Relaxed structures from a DFT study of gaseous Sb(CF3)3; name: tris(trifluoromethyl)antimony

They can include metastable forms and fragments. An ion may have rearranged or come apart. Learned potentials proposed many of the starting structures.

The neutral form of Sb(CF3)3 (3 C, 9 F and 1 Sb atoms, singlet), relaxed in ωB97X-D3(BJ):
13
pbc="F F F"
Sb 0.561 0.525 1.011
F -2.11 1.63 0.491
C -1.623 0.404 0.781
F -2.049 -0.442 -0.166
F -2.171 0.015 1.952
F 0.126 -2.371 1.239
C 0.854 -1.575 0.426
F 2.154 -1.906 0.59
F 0.52 -1.864 -0.838
F 0.817 2.609 -1.042
C 0.862 1.259 -1.04
F 2.09 0.892 -1.467
F -0.032 0.822 -1.937

The cation of Sb(CF3)3 (3 C, 9 F and 1 Sb atoms, charge +1, doublet), relaxed in ωB97X-D3(BJ):
13
pbc="F F F"
Sb 0.435 0.381 0.77
F -2.186 1.657 0.5
C -1.79 0.449 0.866
F -2.223 -0.464 0.004
F -2.198 0.167 2.088
F 0.165 -2.504 1.213
C 0.933 -1.765 0.43
F 2.21 -1.978 0.684
F 0.663 -2.005 -0.848
F 0.842 2.696 -1.013
C 0.938 1.387 -1.151
F 2.162 1.037 -1.51
F 0.049 0.942 -2.033

The anion of Sb(CF3)3 (3 C, 9 F and 1 Sb atoms, charge -1, doublet), relaxed in ωB97X-D3(BJ):
13
pbc="F F F"
Sb 0.815 0.333 0.648
F -1.966 1.331 0.081
C -1.344 0.121 0.176
F -1.639 -0.532 -0.981
F -2.012 -0.556 1.156
F 0.148 -2.362 2.221
C 0.7 -1.99 1.019
F 1.991 -2.466 1.075
F 0.077 -2.768 0.086
F 0.275 3.159 -0.712
C 0.768 1.93 -1.079
F 2.068 2.184 -1.454
F 0.119 1.616 -2.237
